Relaxed structures: amorphous Hf2Tm2O7 on GaN

The learned potential PET-MAD made the insulator by melting and quenching. DFT then relaxed each cell, the stacks only partly.

A periodic stack with two interfaces, and hydrogen caps where the channel is cut (Ga120H18Hf18N120O72Tm18), relaxed in r2SCAN:
366
Lattice="9.5674 5.5237 0 -9.5674 5.5237 0 0 0 44.8417" pbc="T T T"
Ga 0.031 10.914 0.009
Ga -1.528 2.775 0.112
Ga 0.071 5.521 0.089
Ga 3.249 5.514 0.084
Ga 6.406 5.538 0.07
Ga -1.582 8.259 0.052
N 0.037 1.756 0.613
N -4.745 4.612 0.603
N -6.331 7.366 0.562
N -3.179 7.356 0.636
N 3.253 7.369 0.647
N 1.661 10.076 0.644
N -3.15 1.86 0.681
N -1.556 4.637 0.67
N 1.647 4.559 0.65
N 4.832 4.579 0.658
N 0.034 7.369 0.668
N -1.591 10.096 0.656
Ga 3.196 1.845 2.54
Ga -3.19 1.847 2.612
Ga 0.013 1.827 2.575
Ga -7.959 4.596 2.588
Ga -4.782 4.607 2.57
Ga -1.595 4.614 2.614
Ga 1.603 4.588 2.594
Ga 4.79 4.592 2.599
Ga -3.195 7.365 2.587
Ga 0.006 7.369 2.607
Ga 3.197 7.372 2.595
Ga -1.593 10.126 2.606
N 0 0 3.237
N -4.784 2.762 3.237
N -1.595 2.762 3.237
N 1.595 2.762 3.237
N 4.784 2.762 3.237
N -6.378 5.524 3.237
N -3.189 5.524 3.237
N 0 5.524 3.237
N 3.189 5.524 3.237
N 6.378 5.524 3.237
N -1.595 8.286 3.237
N 1.595 8.286 3.237
Ga 0 0 5.194
Ga -4.784 2.762 5.194
Ga -1.595 2.762 5.194
Ga 1.595 2.762 5.194
Ga 4.784 2.762 5.194
Ga -6.378 5.524 5.194
Ga -3.189 5.524 5.194
Ga 0 5.524 5.194
Ga 3.189 5.524 5.194
Ga 6.378 5.524 5.194
Ga -1.595 8.286 5.194
Ga 1.595 8.286 5.194
N -3.189 1.841 5.834
N 0 1.841 5.834
N 3.189 1.841 5.834
N -7.973 4.603 5.834
N -4.784 4.603 5.834
N -1.595 4.603 5.834
N 1.595 4.603 5.834
N 4.784 4.603 5.834
N 7.973 4.603 5.834
N -3.189 7.365 5.834
N 0 7.365 5.834
N 3.189 7.365 5.834
Ga -3.189 1.841 7.792
Ga 0 1.841 7.792
Ga 3.189 1.841 7.792
Ga -7.973 4.603 7.792
Ga -4.784 4.603 7.792
Ga -1.595 4.603 7.792
Ga 1.595 4.603 7.792
Ga 4.784 4.603 7.792
Ga 7.973 4.603 7.792
Ga -3.189 7.365 7.792
Ga 0 7.365 7.792
Ga 3.189 7.365 7.792
N 0 0 8.432
N -4.784 2.762 8.432
N -1.595 2.762 8.432
N 1.595 2.762 8.432
N 4.784 2.762 8.432
N -6.378 5.524 8.432
N -3.189 5.524 8.432
N 0 5.524 8.432
N 3.189 5.524 8.432
N 6.378 5.524 8.432
N -1.595 8.286 8.432
N 1.595 8.286 8.432
Ga 0 0 10.389
Ga -4.784 2.762 10.389
Ga -1.595 2.762 10.389
Ga 1.595 2.762 10.389
Ga 4.784 2.762 10.389
Ga -6.378 5.524 10.389
Ga -3.189 5.524 10.389
Ga 0 5.524 10.389
Ga 3.189 5.524 10.389
Ga 6.378 5.524 10.389
Ga -1.595 8.286 10.389
Ga 1.595 8.286 10.389
N -3.189 1.841 11.029
N 0 1.841 11.029
N 3.189 1.841 11.029
N -7.973 4.603 11.029
N -4.784 4.603 11.029
N -1.595 4.603 11.029
N 1.595 4.603 11.029
N 4.784 4.603 11.029
N 7.973 4.603 11.029
N -3.189 7.365 11.029
N 0 7.365 11.029
N 3.189 7.365 11.029
H -3.189 1.841 12.049
H 0 1.841 12.049
H 3.189 1.841 12.049
H -7.973 4.603 12.049
H -1.595 4.603 12.049
H 4.784 4.603 12.049
H -3.189 7.365 12.049
H 0 7.365 12.049
H 3.189 7.365 12.049
H -3.189 1.841 16.009
H 0 1.841 16.009
H 3.189 1.841 16.009
H -7.973 4.603 16.009
H -1.595 4.603 16.009
H 4.784 4.603 16.009
H -3.189 7.365 16.009
H 0 7.365 16.009
H 3.189 7.365 16.009
N -3.189 1.841 17.029
N 0 1.841 17.029
N 3.189 1.841 17.029
N -7.973 4.603 17.029
N -4.784 4.603 17.029
N -1.595 4.603 17.029
N 1.595 4.603 17.029
N 4.784 4.603 17.029
N 7.973 4.603 17.029
N -3.189 7.365 17.029
N 0 7.365 17.029
N 3.189 7.365 17.029
Ga 0 0 17.669
Ga -4.784 2.762 17.669
Ga -1.595 2.762 17.669
Ga 1.595 2.762 17.669
Ga 4.784 2.762 17.669
Ga -6.378 5.524 17.669
Ga -3.189 5.524 17.669
Ga 0 5.524 17.669
Ga 3.189 5.524 17.669
Ga 6.378 5.524 17.669
Ga -1.595 8.286 17.669
Ga 1.595 8.286 17.669
N 0 0 19.626
N -4.784 2.762 19.626
N -1.595 2.762 19.626
N 1.595 2.762 19.626
N 4.784 2.762 19.626
N -6.378 5.524 19.626
N -3.189 5.524 19.626
N 0 5.524 19.626
N 3.189 5.524 19.626
N 6.378 5.524 19.626
N -1.595 8.286 19.626
N 1.595 8.286 19.626
Ga -3.189 1.841 20.266
Ga 0 1.841 20.266
Ga 3.189 1.841 20.266
Ga -7.973 4.603 20.266
Ga -4.784 4.603 20.266
Ga -1.595 4.603 20.266
Ga 1.595 4.603 20.266
Ga 4.784 4.603 20.266
Ga 7.973 4.603 20.266
Ga -3.189 7.365 20.266
Ga 0 7.365 20.266
Ga 3.189 7.365 20.266
N -3.189 1.841 22.223
N 0 1.841 22.223
N 3.189 1.841 22.223
N -7.973 4.603 22.223
N -4.784 4.603 22.223
N -1.595 4.603 22.223
N 1.595 4.603 22.223
N 4.784 4.603 22.223
N 7.973 4.603 22.223
N -3.189 7.365 22.223
N 0 7.365 22.223
N 3.189 7.365 22.223
Ga 0 0 22.863
Ga -4.784 2.762 22.863
Ga -1.595 2.762 22.863
Ga 1.595 2.762 22.863
Ga 4.784 2.762 22.863
Ga -6.378 5.524 22.863
Ga -3.189 5.524 22.863
Ga 0 5.524 22.863
Ga 3.189 5.524 22.863
Ga 6.378 5.524 22.863
Ga -1.595 8.286 22.863
Ga 1.595 8.286 22.863
N 0 0 24.82
N -4.784 2.762 24.82
N -1.595 2.762 24.82
N 1.595 2.762 24.82
N 4.784 2.762 24.82
N -6.378 5.524 24.82
N -3.189 5.524 24.82
N 0 5.524 24.82
N 3.189 5.524 24.82
N 6.378 5.524 24.82
N -1.595 8.286 24.82
N 1.595 8.286 24.82
Ga -1.603 4.603 25.44
Ga -3.185 7.365 25.447
Ga 3.181 1.841 25.468
Ga -0.001 1.851 25.462
Ga -4.795 4.602 25.458
Ga 1.595 4.607 25.476
Ga 4.774 4.614 25.493
Ga 7.961 4.607 25.465
Ga -0.006 7.375 25.452
Ga 3.187 7.361 25.482
Ga 6.376 7.362 25.485
Ga 1.597 10.12 25.486
N -0.037 1.876 27.407
N 3.149 1.857 27.408
N -4.843 4.605 27.388
N -1.655 4.614 27.381
N 1.541 4.643 27.421
N 7.918 4.629 27.4
N -3.197 7.365 27.382
N -0.048 7.398 27.387
N 3.177 7.359 27.435
N 4.726 4.63 27.471
N 6.358 7.368 27.461
N 1.569 10.104 27.462
Ga -0.035 0.028 27.99
Ga -1.621 2.801 28.027
Ga -3.265 5.534 28.001
Ga -0.076 5.558 27.959
Ga -4.798 8.273 27.982
Ga -4.81 2.781 28.066
Ga 1.548 2.797 28.102
Ga -6.415 5.549 28.078
Ga 6.336 5.523 28.118
Ga 1.574 8.229 28.073
Ga -1.637 8.31 28.054
Ga 3.11 5.535 28.155
O -3.368 5.334 29.831
O 9.448 5.586 29.816
O -0.37 5.661 29.809
O -4.597 8.196 29.808
O -4.837 2.829 29.916
O 1.592 2.888 29.888
O -6.293 5.651 29.92
O 1.371 7.909 29.914
O -1.707 8.546 29.889
O -1.657 2.97 29.95
O 6.29 5.53 30.025
O 2.881 5.712 30.01
Hf -1.788 4.687 30.941
Tm 0.138 9.313 30.889
Tm -1.479 1.13 31.018
Tm 3.186 2.31 31.003
Hf -5.056 4.535 31.085
Hf 1.164 6.136 31.11
Hf -3.32 9.128 31.053
Tm 4.469 6.682 31.345
O 4.46 4.167 31.919
O -0.175 4.699 32.232
O -3.339 4.737 32.288
O 0.168 7.554 32.28
O 3.691 8.62 32.266
O -1.702 9.983 32.319
O -5.852 6.091 32.448
O 6.413 6.908 32.389
O -2.958 7.673 32.475
O 1.209 9.983 32.627
O 2.567 6.266 32.697
O -0.328 1.272 32.888
O 2.102 2.673 32.911
Hf -7.693 6.101 33.523
Hf -1.297 8.236 33.609
Tm -4.064 6.253 33.745
Hf 2.159 8.341 33.653
Tm 0.205 3.201 33.795
Tm 3.419 4.512 33.765
Hf 7.272 5.964 33.908
O 5.451 5.215 34.388
O -6.833 4.666 34.655
O 0.387 8.168 34.835
O -2.264 7.033 34.969
O -5.383 7.898 35.006
O -1.795 9.736 35.02
O 1.612 4.247 35.111
O -1.577 1.822 35.235
O 3.181 7.673 35.247
O 1.224 1.513 35.27
O -3.924 4.998 35.47
Tm 5.63 3.684 35.915
Hf 2.466 2.84 36.318
Tm -5.655 3.992 36.302
O 3.796 4.576 36.458
Tm -0.684 8.694 36.645
Hf -2.853 6.062 36.855
Tm 2.712 6.359 36.877
Hf -0.627 1.443 36.953
O -2.7 8.034 37.339
O -0.657 10.607 37.639
O 0.856 2.561 37.655
O -1.218 5.504 37.708
O -6.892 4.966 37.811
O 0.806 7.677 37.864
O 3.576 2.323 38.042
O 3.817 7.869 37.971
O -4.157 5.037 38.068
O -2.114 1.771 38.234
O 1.62 5.12 38.242
Hf -5.755 6.119 39.045
Tm -3.898 2.786 39.067
Hf 0.124 6.109 39.058
Tm 2.015 8.964 39.18
Tm 1.943 3.34 39.482
Tm 7.855 5.393 39.656
O -7.314 6.777 40.149
O -5.762 4.09 40.235
O 5.858 6.505 40.408
O 0.284 9.81 40.369
O 0.404 4.61 40.525
O 1.348 7.248 40.53
O -2.921 9.299 40.639
O 3.086 4.689 40.69
O -4.423 6.396 40.669
O -1.29 6.794 40.747
O -3.034 3.67 40.863
O -1.006 1.218 41.11
Hf -3.058 7.564 41.622
Tm 4.952 4.805 41.702
Tm -1.326 4.741 41.819
Tm 1.083 0.801 41.857
Hf -4.81 4.666 41.901
Hf 1.825 5.774 41.876
Hf 0.067 8.543 41.928
Hf -2.732 1.887 42.004
O 1.476 2.519 42.927
O -6.37 5.377 42.923
O -3.144 5.666 42.91
O -4.403 8.469 42.904
O -4.476 2.928 42.971
O 1.593 7.817 42.991
O -1.571 8.103 43.035
O -1.552 3.042 43.141
O 0.235 5.454 43.089
O 3.387 5.573 43.096
O 6.364 5.796 43.086
O 0.177 10.274 43.077
Ga 1.61 2.729 44.712
Ga -4.735 8.295 44.745
Ga -4.727 2.76 44.819
Ga -6.359 5.516 44.789
Ga -3.146 5.536 44.832
Ga 1.652 8.234 44.824
